Relaxed structures: MgS0.125Se0.875/MgSe on MgS0.125Se0.875(001)

Each layer is strained to the substrate's lattice, and an alloy is one quasirandom cell.

Bulk MgS0.125Se0.875, strained in its (001) plane (16 Mg, 2 S and 14 Se atoms), relaxed in r2SCAN+rVV10:
32
Lattice="8.341 0 0 0 8.341 0 0 0 11.7777" pbc="T T T"
Mg 4.167 4.171 0.74
Mg 0.065 0.005 0.817
Mg 4.112 0.004 0.805
Mg 0 4.158 0.757
S 2.097 0.02 2.228
Se 6.249 0.018 2.228
Se 6.245 4.149 2.234
Se 2.093 4.16 2.236
Mg 2.086 6.327 3.615
Mg 2.151 2.026 3.678
Mg 6.197 2.081 3.75
Mg 6.245 6.257 3.678
Se 0.021 2.072 5.128
S 4.156 2.068 5.132
Se 0.013 6.27 5.126
Se 4.149 6.267 5.136
Mg 4.165 4.105 6.535
Mg 0 0.001 6.629
Mg 4.169 0.059 6.57
Mg 0.014 4.171 6.594
Se 2.1 0.006 8.083
Se 6.239 0.009 8.081
Se 2.104 4.165 8.07
Se 6.244 4.162 8.065
Mg 2.081 2.09 9.565
Mg 6.255 2.085 9.581
Mg 2.091 6.253 9.562
Mg 6.249 6.258 9.564
Se 0.007 2.067 11.064
Se 4.159 2.071 11.061
Se 0.006 6.267 11.067
Se 4.165 6.273 11.065

Bulk MgSe, strained in its (001) plane (MgSe), relaxed in r2SCAN+rVV10:
{"group": "I-4m2", "cell": {"a": 4.171, "c": 5.98}, "sites": [["Mg", "2d", 0, 0.5, 0.75], ["Se", "2b", 0, 0, 0.5]]}

A superlattice of the two layers (48 Mg, 4 S and 44 Se atoms), relaxed in r2SCAN:
96
Lattice="8.341 0 0 0 8.341 0 0 0 35.6074" pbc="T T T"
Mg 0.005 4.157 0.741
Mg 4.166 4.169 0.715
Mg 0.067 0.016 0.803
Mg 4.106 0.003 0.776
S 2.1 0.017 2.219
Se 6.244 0.017 2.207
Se 2.098 4.155 2.222
Se 6.243 4.153 2.214
Mg 2.091 6.319 3.613
Mg 2.151 2.024 3.674
Mg 6.192 2.081 3.729
Mg 6.251 6.259 3.667
Se 0.014 2.076 5.119
S 4.158 2.075 5.129
Se 0.014 6.265 5.122
Se 4.156 6.265 5.133
Mg 4.163 4.107 6.548
Mg 0 0.003 6.618
Mg 4.17 0.062 6.564
Mg 0.007 4.168 6.603
Se 2.099 0.008 8.08
Se 6.242 0.009 8.081
Se 2.099 4.163 8.077
Se 6.242 4.162 8.077
Mg 2.084 2.086 9.576
Mg 6.256 2.081 9.589
Mg 2.091 6.255 9.565
Mg 6.25 6.261 9.576
Se 0.008 2.072 11.074
Se 4.161 2.072 11.072
Se 0.008 6.27 11.075
Se 4.162 6.27 11.072
Mg 4.167 4.171 12.535
Mg 0.064 0.008 12.605
Mg 4.108 0.001 12.589
Mg 0.002 4.164 12.55
S 2.096 0.014 14.024
Se 6.247 0.015 14.019
Se 2.094 4.156 14.034
Se 6.246 4.154 14.03
Mg 2.088 6.321 15.423
Mg 2.151 2.021 15.482
Mg 6.188 2.079 15.544
Mg 6.252 6.26 15.482
Se 0.015 2.073 16.93
S 4.153 2.072 16.937
Se 0.016 6.267 16.939
Se 4.153 6.267 16.944
Mg 0.002 0.005 18.435
Mg 4.167 0.063 18.378
Mg 4.155 4.106 18.353
Mg 0.013 4.165 18.409
Se 2.101 0.011 19.903
Se 6.239 0.012 19.895
Se 2.101 4.158 19.894
Se 6.238 4.158 19.867
Mg 2.087 2.087 21.405
Mg 6.253 2.092 21.394
Mg 6.243 6.249 21.371
Mg 2.097 6.253 21.382
Se 4.173 2.087 22.898
Se 8.338 2.087 22.892
Se 4.173 6.254 22.889
Se 8.338 6.254 22.866
Mg 0 4.177 24.382
Mg 4.171 4.173 24.391
Mg 4.172 8.339 24.388
Mg 8.34 8.335 24.379
Se 2.083 4.172 25.883
Se 6.258 4.172 25.883
Se 2.083 8.34 25.883
Se 6.258 8.34 25.883
Mg 2.085 2.086 27.382
Mg 6.256 2.086 27.38
Mg 2.085 6.255 27.384
Mg 6.256 6.256 27.382
Se 4.173 2.088 28.881
Se 8.339 2.088 28.879
Se 4.173 6.253 28.88
Se 8.339 6.253 28.879
Mg 8.339 0 30.371
Mg 4.178 4.172 30.385
Mg 8.335 4.171 30.382
Mg 4.173 8.34 30.375
Se 2.083 4.174 31.871
Se 6.258 4.174 31.898
Se 2.083 8.338 31.864
Se 6.258 8.338 31.872
Mg 2.083 2.083 33.357
Mg 6.259 2.072 33.381
Mg 2.078 6.258 33.369
Mg 6.264 6.27 33.393
Se 0.012 2.069 34.867
Se 4.159 2.068 34.858
Se 0.013 6.274 34.895
Se 4.159 6.274 34.866
